Relaxed structures from a DFT study of Ga on Ir's site at the 1/2⟨110⟩ 60° dislocation in Ir (Fm-3m)

They can include metastable forms and reference structures, such as a clean host or a free molecule. Learned potentials proposed many of the starting structures, and made any amorphous part.

The defect in the dipole's cell (GaIr629), relaxed in PBEsol with the first 420 atoms held:
630
Lattice="41.2196 0 -0.6772 1.2199 26.5685 0.7014 0 0 8.1259" pbc="T T T"
Ir 24.336 1.26 -0.314
Ir 35.643 3.057 -0.193
Ir 30.854 3.17 -0.224
Ir 26.027 3.374 -0.24
Ir 32.51 5.323 -0.163
Ir 27.737 5.492 -0.171
Ir 22.82 5.698 -0.175
Ir 40.429 3.069 -0.131
Ir 37.247 5.254 -0.142
Ir 34.148 7.5 -0.118
Ir 38.822 7.468 -0.115
Ir 29.502 7.641 -0.119
Ir 24.94 7.872 -0.109
Ir 20.484 8.04 -0.073
Ir 26.536 10.019 -0.053
Ir 16.011 7.983 0.024
Ir 21.998 10.23 -0.01
Ir 23.564 12.403 0.025
Ir 17.475 10.246 0.074
Ir 19.005 12.484 0.07
Ir 15.953 14.682 0.139
Ir 20.551 14.695 0.09
Ir 22.118 16.889 0.12
Ir 12.946 10.178 0.213
Ir 14.444 12.432 0.158
Ir 11.351 14.57 0.23
Ir 23.715 19.074 0.159
Ir 11.497 7.925 0.259
Ir 9.859 12.287 0.304
Ir 23.893 25.694 0.313
Ir 8.376 9.992 0.387
Ir 5.27 12.09 0.448
Ir 6.76 14.384 0.36
Ir 2.274 7.549 0.544
Ir 6.922 7.704 0.468
Ir 3.773 9.811 0.503
Ir 2.463 0.949 0.604
Ir 3.997 3.19 0.607
Ir 0.762 5.301 0.563
Ir 5.506 5.436 0.586
Ir 7.292 1.122 0.678
Ir 8.803 3.365 0.669
Ir 10.305 5.602 0.677
Ir 12.145 1.304 0.775
Ir 17.028 1.386 0.948
Ir 13.699 3.519 0.879
Ir 21.9 1.357 1.022
Ir 18.641 3.585 1.041
Ir 26.766 1.15 1.052
Ir 33.252 3.097 1.143
Ir 28.447 3.265 1.122
Ir 23.597 3.489 1.104
Ir 15.245 5.711 1.092
Ir 38.034 3.048 1.187
Ir 34.88 5.274 1.2
Ir 39.614 5.263 1.228
Ir 30.131 5.398 1.186
Ir 25.317 5.599 1.183
Ir 20.22 5.746 1.175
Ir 36.484 7.469 1.239
Ir 41.159 7.496 1.235
Ir 31.819 7.558 1.235
Ir 27.206 7.746 1.238
Ir 18.258 8.008 1.315
Ir 22.705 7.995 1.259
Ir 24.265 10.141 1.319
Ir 19.733 10.259 1.379
Ir 25.842 12.299 1.363
Ir 21.284 12.469 1.398
Ir 22.851 14.649 1.43
Ir 5.482 23.209 1.39
Ir 6.988 25.452 1.382
Ir 13.752 7.978 1.495
Ir 15.216 10.219 1.49
Ir 16.726 12.467 1.462
Ir 13.652 14.636 1.533
Ir 18.251 14.704 1.465
Ir 15.171 16.891 1.512
Ir 19.802 16.921 1.481
Ir 12.038 19.034 1.535
Ir 16.707 19.131 1.51
Ir 21.382 19.122 1.511
Ir 8.789 21.141 1.481
Ir 13.537 21.285 1.504
Ir 18.272 21.353 1.531
Ir 10.291 23.387 1.456
Ir 15.081 23.522 1.514
Ir 11.82 25.629 1.454
Ir 12.154 12.372 1.579
Ir 9.054 14.484 1.645
Ir 10.546 16.768 1.584
Ir 7.398 18.868 1.626
Ir 23.007 21.306 1.554
Ir 24.653 23.467 1.613
Ir 19.867 23.557 1.579
Ir 16.652 25.742 1.564
Ir 21.483 25.749 1.647
Ir 9.222 7.81 1.74
Ir 10.664 10.097 1.656
Ir 7.565 12.187 1.735
Ir 5.95 16.577 1.71
Ir 26.309 25.604 1.682
Ir 6.079 9.893 1.807
Ir 4.466 14.286 1.794
Ir 0.049 0.886 1.904
Ir 1.602 3.119 1.934
Ir 3.131 5.362 1.928
Ir 4.603 7.618 1.871
Ir 1.461 9.747 1.895
Ir 2.972 12.011 1.86
Ir 4.875 1.031 1.997
Ir 6.399 3.274 1.99
Ir 7.892 5.521 1.958
Ir 9.719 1.218 2.072
Ir 11.224 3.461 2.081
Ir 14.583 1.353 2.225
Ir 19.468 1.397 2.347
Ir 16.165 3.555 2.34
Ir 12.782 5.647 2.277
Ir 24.336 1.26 2.395
Ir 21.138 3.581 2.435
Ir 35.643 3.057 2.515
Ir 30.854 3.17 2.485
Ir 26.027 3.374 2.469
Ir 32.51 5.323 2.546
Ir 27.737 5.492 2.538
Ir 17.706 5.741 2.507
Ir 22.82 5.698 2.534
Ir 40.429 3.069 2.577
Ir 37.247 5.254 2.567
Ir 34.148 7.5 2.59
Ir 38.822 7.468 2.594
Ir 29.502 7.641 2.589
Ir 24.94 7.872 2.6
Ir 20.484 8.04 2.636
Ir 16.011 7.983 2.732
Ir 26.536 10.019 2.656
Ir 21.998 10.23 2.698
Ir 23.564 12.403 2.733
Ir 4.559 25.355 2.693
Ir 17.475 10.246 2.783
Ir 19.005 12.484 2.778
Ir 15.953 14.682 2.848
Ir 20.551 14.695 2.799
Ir 17.486 16.921 2.847
Ir 22.118 16.889 2.828
Ir 6.395 21.055 2.807
Ir 11.166 21.22 2.848
Ir 7.888 23.301 2.78
Ir 12.688 23.464 2.837
Ir 9.407 25.544 2.772
Ir 12.946 10.178 2.922
Ir 14.444 12.432 2.867
Ir 11.351 14.57 2.938
Ir 12.857 16.839 2.896
Ir 9.711 18.96 2.923
Ir 14.371 19.093 2.871
Ir 19.045 19.142 2.863
Ir 23.715 19.074 2.867
Ir 15.905 21.333 2.87
Ir 20.639 21.343 2.898
Ir 17.475 23.554 2.904
Ir 14.233 25.7 2.857
Ir 11.497 7.925 2.968
Ir 9.859 12.287 3.013
Ir 8.244 16.68 2.993
Ir 22.258 23.529 2.953
Ir 23.893 25.694 3.022
Ir 19.07 25.762 2.969
Ir 8.376 9.992 3.096
Ir 6.76 14.384 3.069
Ir 5.106 18.754 3.079
Ir 6.922 7.704 3.177
Ir 3.773 9.811 3.212
Ir 5.27 12.09 3.156
Ir 2.463 0.949 3.312
Ir 3.997 3.19 3.316
Ir 0.762 5.301 3.272
Ir 5.506 5.436 3.295
Ir 2.274 7.549 3.253
Ir 7.292 1.122 3.386
Ir 8.803 3.365 3.377
Ir 10.305 5.602 3.386
Ir 12.145 1.304 3.484
Ir 13.699 3.519 3.587
Ir 17.028 1.386 3.657
Ir 21.9 1.357 3.731
Ir 18.641 3.585 3.749
Ir 26.766 1.15 3.761
Ir 28.447 3.265 3.831
Ir 23.597 3.489 3.813
Ir 15.245 5.711 3.801
Ir 38.034 3.048 3.895
Ir 33.252 3.097 3.852
Ir 34.88 5.274 3.908
Ir 39.614 5.263 3.937
Ir 30.131 5.398 3.894
Ir 25.317 5.599 3.892
Ir 20.22 5.746 3.883
Ir 36.484 7.469 3.947
Ir 41.159 7.496 3.944
Ir 31.819 7.558 3.943
Ir 27.206 7.746 3.947
Ir 18.258 8.008 4.023
Ir 22.705 7.995 3.968
Ir 24.265 10.141 4.028
Ir 19.733 10.259 4.088
Ir 25.842 12.299 4.071
Ir 21.284 12.469 4.106
Ir 22.851 14.649 4.139
Ir 5.482 23.209 4.098
Ir 6.988 25.452 4.091
Ir 13.752 7.978 4.203
Ir 15.216 10.219 4.199
Ir 16.726 12.467 4.17
Ir 13.652 14.636 4.241
Ir 18.251 14.704 4.174
Ir 15.171 16.891 4.221
Ir 19.802 16.921 4.19
Ir 12.038 19.034 4.244
Ir 16.707 19.132 4.218
Ir 21.382 19.122 4.219
Ir 8.789 21.141 4.19
Ir 13.537 21.285 4.213
Ir 18.272 21.353 4.239
Ir 10.291 23.387 4.164
Ir 15.081 23.522 4.222
Ir 11.82 25.629 4.163
Ir 12.154 12.372 4.288
Ir 10.546 16.768 4.292
Ir 7.398 18.868 4.335
Ir 23.007 21.306 4.263
Ir 24.653 23.467 4.322
Ir 19.867 23.557 4.287
Ir 16.652 25.742 4.273
Ir 9.222 7.81 4.449
Ir 10.664 10.097 4.365
Ir 7.565 12.187 4.444
Ir 9.054 14.484 4.353
Ir 5.95 16.577 4.419
Ir 26.309 25.604 4.39
Ir 21.483 25.749 4.355
Ir 6.079 9.893 4.516
Ir 4.466 14.286 4.503
Ir 0.049 0.886 4.613
Ir 1.602 3.119 4.642
Ir 3.131 5.362 4.637
Ir 4.603 7.618 4.579
Ir 1.461 9.747 4.604
Ir 2.972 12.011 4.569
Ir 4.875 1.031 4.705
Ir 6.399 3.274 4.699
Ir 7.892 5.521 4.667
Ir 9.719 1.218 4.78
Ir 11.224 3.461 4.79
Ir 14.583 1.353 4.933
Ir 16.165 3.555 5.048
Ir 12.782 5.647 4.985
Ir 24.336 1.26 5.103
Ir 19.468 1.397 5.056
Ir 21.138 3.581 5.144
Ir 35.643 3.057 5.224
Ir 30.854 3.17 5.194
Ir 26.027 3.374 5.178
Ir 27.737 5.492 5.246
Ir 17.706 5.741 5.216
Ir 22.82 5.698 5.243
Ir 40.429 3.069 5.286
Ir 32.51 5.323 5.254
Ir 37.247 5.254 5.275
Ir 34.148 7.5 5.299
Ir 38.822 7.468 5.302
Ir 29.502 7.641 5.298
Ir 24.94 7.872 5.308
Ir 20.484 8.04 5.344
Ir 16.011 7.983 5.441
Ir 26.536 10.019 5.365
Ir 21.998 10.23 5.407
Ir 23.564 12.403 5.442
Ir 4.559 25.355 5.402
Ir 17.475 10.246 5.492
Ir 19.005 12.484 5.487
Ir 20.551 14.695 5.508
Ir 22.118 16.889 5.537
Ir 6.395 21.055 5.516
Ir 7.888 23.301 5.489
Ir 12.688 23.464 5.546
Ir 9.407 25.544 5.481
Ir 12.946 10.178 5.63
Ir 14.444 12.432 5.576
Ir 11.351 14.57 5.647
Ir 15.953 14.682 5.556
Ir 12.857 16.839 5.605
Ir 17.486 16.921 5.556
Ir 9.711 18.96 5.631
Ir 14.371 19.093 5.58
Ir 19.045 19.142 5.572
Ir 23.715 19.074 5.576
Ir 11.166 21.22 5.557
Ir 15.905 21.333 5.579
Ir 20.639 21.343 5.607
Ir 17.475 23.554 5.613
Ir 14.233 25.7 5.565
Ir 11.497 7.925 5.676
Ir 9.859 12.287 5.722
Ir 8.244 16.68 5.702
Ir 22.258 23.529 5.662
Ir 23.893 25.694 5.73
Ir 19.07 25.762 5.678
Ir 8.376 9.992 5.804
Ir 6.76 14.384 5.778
Ir 5.106 18.754 5.788
Ir 6.922 7.704 5.885
Ir 3.773 9.811 5.921
Ir 5.27 12.09 5.865
Ir 2.463 0.949 6.021
Ir 3.997 3.19 6.024
Ir 0.762 5.301 5.981
Ir 5.506 5.436 6.003
Ir 2.274 7.549 5.961
Ir 7.292 1.122 6.095
Ir 8.803 3.365 6.086
Ir 10.305 5.602 6.094
Ir 12.145 1.304 6.192
Ir 13.699 3.519 6.296
Ir 17.028 1.386 6.366
Ir 21.9 1.357 6.439
Ir 26.766 1.15 6.47
Ir 28.447 3.265 6.539
Ir 23.597 3.489 6.521
Ir 18.641 3.585 6.458
Ir 15.245 5.711 6.509
Ir 38.034 3.048 6.604
Ir 33.252 3.097 6.561
Ir 34.88 5.274 6.617
Ir 39.614 5.263 6.645
Ir 30.131 5.398 6.603
Ir 25.317 5.599 6.6
Ir 20.22 5.746 6.592
Ir 36.484 7.469 6.656
Ir 41.159 7.496 6.652
Ir 31.819 7.558 6.652
Ir 27.206 7.746 6.655
Ir 18.258 8.008 6.732
Ir 22.705 7.995 6.677
Ir 24.265 10.141 6.737
Ir 19.733 10.259 6.796
Ir 25.842 12.299 6.78
Ir 21.284 12.469 6.815
Ir 22.851 14.649 6.848
Ir 5.482 23.209 6.807
Ir 6.988 25.452 6.799
Ir 13.752 7.978 6.912
Ir 15.216 10.219 6.908
Ir 16.726 12.467 6.879
Ir 18.251 14.704 6.882
Ir 15.171 16.891 6.929
Ir 19.802 16.921 6.899
Ir 16.707 19.132 6.927
Ir 21.382 19.122 6.928
Ir 8.789 21.141 6.899
Ir 13.537 21.285 6.922
Ir 18.272 21.353 6.948
Ir 10.291 23.387 6.873
Ir 15.081 23.522 6.931
Ir 11.82 25.629 6.871
Ir 12.154 12.372 6.997
Ir 13.652 14.636 6.95
Ir 10.546 16.768 7.001
Ir 7.398 18.868 7.043
Ir 12.038 19.034 6.952
Ir 23.007 21.306 6.971
Ir 24.653 23.467 7.03
Ir 19.867 23.557 6.996
Ir 16.652 25.742 6.982
Ir 10.664 10.097 7.074
Ir 9.054 14.484 7.062
Ir 5.95 16.577 7.128
Ir 26.309 25.604 7.099
Ir 21.483 25.749 7.064
Ir 9.222 7.81 7.158
Ir 6.079 9.893 7.224
Ir 7.565 12.187 7.153
Ir 4.466 14.286 7.211
Ir 0.049 0.886 7.322
Ir 3.131 5.362 7.346
Ir 4.603 7.618 7.288
Ir 1.461 9.747 7.313
Ir 2.972 12.011 7.277
Ir 4.875 1.031 7.414
Ir 1.602 3.119 7.351
Ir 6.399 3.274 7.407
Ir 7.892 5.521 7.376
Ir 9.719 1.218 7.489
Ir 11.224 3.461 7.498
Ir 14.583 1.353 7.642
Ir 12.782 5.647 7.694
Ir 19.468 1.397 7.765
Ir 16.165 3.555 7.757
Ir 21.138 3.581 7.852
Ir 17.706 5.741 7.925
Ir 4.559 25.355 8.11
Ir 6.395 21.055 8.225
Ir 7.888 23.301 8.198
Ir 9.407 25.544 8.19
Ir 12.857 16.839 8.313
Ir 17.486 16.921 8.265
Ir 9.711 18.96 8.34
Ir 14.371 19.093 8.289
Ir 19.045 19.142 8.28
Ir 11.166 21.22 8.266
Ir 15.905 21.333 8.287
Ir 20.639 21.343 8.316
Ir 12.688 23.464 8.254
Ir 17.475 23.554 8.321
Ir 14.233 25.7 8.274
Ir 8.244 16.68 8.411
Ir 22.258 23.529 8.371
Ir 19.07 25.762 8.387
Ir 5.106 18.754 8.497
Ir 34.02 0.873 -0.26
Ir 29.191 1.04 -0.292
Ir 38.847 0.854 -0.191
Ir 35.734 9.693 -0.085
Ir 40.366 9.702 -0.112
Ir 31.112 9.808 -0.073
Ir 37.292 11.898 -0.063
Ir 38.821 14.135 -0.054
Ir 40.334 16.381 -0.077
Ir 41.798 18.628 -0.053
Ir 32.692 11.977 -0.035
Ir 28.119 12.184 -0.007
Ir 34.265 14.153 0
Ir 29.709 14.354 0.035
Ir 35.821 16.343 0.017
Ir 25.146 14.571 0.064
Ir 31.297 16.516 0.083
Ir 26.73 16.741 0.108
Ir 37.256 18.607 0.115
Ir 32.923 18.655 0.147
Ir 28.345 18.903 0.161
Ir 35.216 20.846 0.219
Ir 30.18 21.047 0.212
Ir 25.384 21.24 0.206
Ir 40.239 20.882 0.269
Ir 36.827 23.017 0.344
Ir 31.905 23.158 0.288
Ir 27.057 23.378 0.269
Ir 28.733 25.497 0.339
Ir 3.661 16.478 0.444
Ir 38.462 25.213 0.429
Ir 33.597 25.279 0.37
Ir 2.171 14.212 0.514
Ir 41.781 23.074 0.467
Ir 0.67 11.953 0.552
Ir 36.431 0.847 1.121
Ir 31.61 0.941 1.076
Ir 33.42 9.735 1.275
Ir 38.052 9.679 1.259
Ir 28.818 9.907 1.289
Ir 34.99 11.925 1.308
Ir 39.591 11.914 1.263
Ir 30.403 12.08 1.334
Ir 36.544 14.121 1.33
Ir 41.102 14.162 1.253
Ir 38.065 16.368 1.332
Ir 3.972 20.984 1.346
Ir 2.132 25.278 1.272
Ir 31.982 14.225 1.373
Ir 27.432 14.469 1.405
Ir 33.558 16.372 1.407
Ir 39.526 18.627 1.398
Ir 29.021 16.635 1.45
Ir 24.428 16.828 1.468
Ga 35.071 18.626 1.501
Ir 30.645 18.787 1.504
Ir 26.039 19 1.513
Ir 32.638 20.932 1.571
Ir 37.772 20.87 1.59
Ir 27.772 21.152 1.565
Ir 29.472 23.273 1.631
Ir 34.354 23.035 1.663
Ir 39.325 23.044 1.743
Ir 36.027 25.22 1.747
Ir 31.161 25.385 1.704
Ir 40.912 25.243 1.847
Ir 1.382 16.411 1.884
Ir 2.834 18.653 1.853
Ir 34.02 0.874 2.449
Ir 29.191 1.041 2.416
Ir 1.478 20.937 2.426
Ir 38.851 0.856 2.519
Ir 35.734 9.692 2.622
Ir 40.367 9.702 2.598
Ir 31.112 9.808 2.635
Ir 37.293 11.896 2.64
Ir 40.332 16.381 2.63
Ir 41.8 18.626 2.647
Ir 32.691 11.976 2.677
Ir 28.118 12.183 2.701
Ir 38.82 14.136 2.651
Ir 34.265 14.155 2.709
Ir 29.709 14.353 2.745
Ir 35.812 16.35 2.727
Ir 3.047 23.115 2.667
Ir 25.146 14.571 2.772
Ir 31.294 16.512 2.788
Ir 26.73 16.741 2.815
Ir 37.267 18.6 2.791
Ir 32.892 18.646 2.853
Ir 28.346 18.903 2.862
Ir 30.181 21.047 2.921
Ir 25.383 21.24 2.915
Ir 35.267 20.889 2.963
Ir 40.242 20.884 2.982
Ir 31.903 23.156 2.993
Ir 27.057 23.379 2.978
Ir 28.733 25.497 3.048
Ir 36.855 23.029 3.05
Ir 38.471 25.22 3.137
Ir 33.597 25.279 3.075
Ir 2.171 14.211 3.224
Ir 3.662 16.478 3.153
Ir 41.782 23.074 3.177
Ir 0.67 11.953 3.261
Ir 36.432 0.847 3.83
Ir 31.61 0.94 3.786
Ir 33.42 9.735 3.984
Ir 38.051 9.684 3.969
Ir 28.818 9.905 3.998
Ir 34.991 11.916 4.015
Ir 39.59 11.915 3.972
Ir 30.4 12.072 4.043
Ir 36.546 14.117 4.036
Ir 41.102 14.163 3.96
Ir 38.074 16.361 4.041
Ir 2.132 25.278 3.981
Ir 31.985 14.236 4.08
Ir 27.431 14.467 4.113
Ir 33.559 16.402 4.117
Ir 39.539 18.616 4.09
Ir 3.971 20.984 4.055
Ir 29.016 16.63 4.158
Ir 24.429 16.828 4.177
Ir 35.077 18.568 4.237
Ir 30.623 18.782 4.208
Ir 26.045 19.001 4.224
Ir 32.64 20.941 4.28
Ir 37.77 20.863 4.299
Ir 27.77 21.151 4.274
Ir 29.472 23.273 4.34
Ir 34.342 23.052 4.371
Ir 31.16 25.386 4.413
Ir 39.317 23.044 4.451
Ir 36.03 25.22 4.455
Ir 1.382 16.411 4.592
Ir 2.833 18.653 4.563
Ir 40.909 25.241 4.556
Ir 29.19 1.04 5.126
Ir 1.476 20.934 5.135
Ir 34.019 0.874 5.158
Ir 38.849 0.855 5.227
Ir 35.735 9.69 5.331
Ir 40.367 9.704 5.306
Ir 31.113 9.808 5.344
Ir 40.336 16.377 5.338
Ir 37.288 11.913 5.351
Ir 32.692 11.98 5.384
Ir 28.117 12.182 5.41
Ir 34.265 14.15 5.417
Ir 38.824 14.136 5.36
Ir 35.828 16.332 5.438
Ir 41.777 18.63 5.369
Ir 3.044 23.114 5.375
Ir 29.71 14.351 5.453
Ir 25.146 14.571 5.481
Ir 31.288 16.511 5.499
Ir 26.73 16.743 5.525
Ir 37.312 18.577 5.502
Ir 32.854 18.654 5.558
Ir 28.367 18.904 5.576
Ir 30.183 21.048 5.629
Ir 25.383 21.24 5.624
Ir 35.211 20.871 5.653
Ir 40.229 20.885 5.688
Ir 31.896 23.158 5.704
Ir 27.057 23.379 5.687
Ir 36.832 23.02 5.76
Ir 38.464 25.215 5.847
Ir 33.601 25.27 5.785
Ir 28.733 25.497 5.756
Ir 2.171 14.212 5.932
Ir 3.661 16.477 5.862
Ir 41.781 23.071 5.886
Ir 0.67 11.954 5.97
Ir 36.432 0.847 6.538
Ir 31.609 0.942 6.494
Ir 33.42 9.735 6.693
Ir 38.05 9.684 6.674
Ir 28.818 9.905 6.706
Ir 34.991 11.916 6.725
Ir 39.59 11.915 6.681
Ir 30.399 12.071 6.75
Ir 36.547 14.112 6.745
Ir 41.102 14.162 6.671
Ir 2.131 25.277 6.69
Ir 31.984 14.235 6.792
Ir 27.431 14.468 6.823
Ir 33.557 16.397 6.831
Ir 38.08 16.358 6.751
Ir 35.091 18.531 6.824
Ir 39.535 18.625 6.826
Ir 3.972 20.985 6.763
Ir 29.016 16.631 6.87
Ir 24.429 16.828 6.885
Ir 30.631 18.787 6.938
Ir 26.043 19.001 6.929
Ir 32.633 20.94 6.982
Ir 37.763 20.861 7.004
Ir 27.773 21.151 6.982
Ir 29.474 23.273 7.049
Ir 34.345 23.049 7.087
Ir 31.162 25.386 7.121
Ir 39.316 23.041 7.159
Ir 36.028 25.218 7.165
Ir 1.382 16.413 7.3
Ir 2.833 18.654 7.266
Ir 40.908 25.241 7.264
Ir 1.484 20.937 7.845
Ir 3.048 23.115 8.085
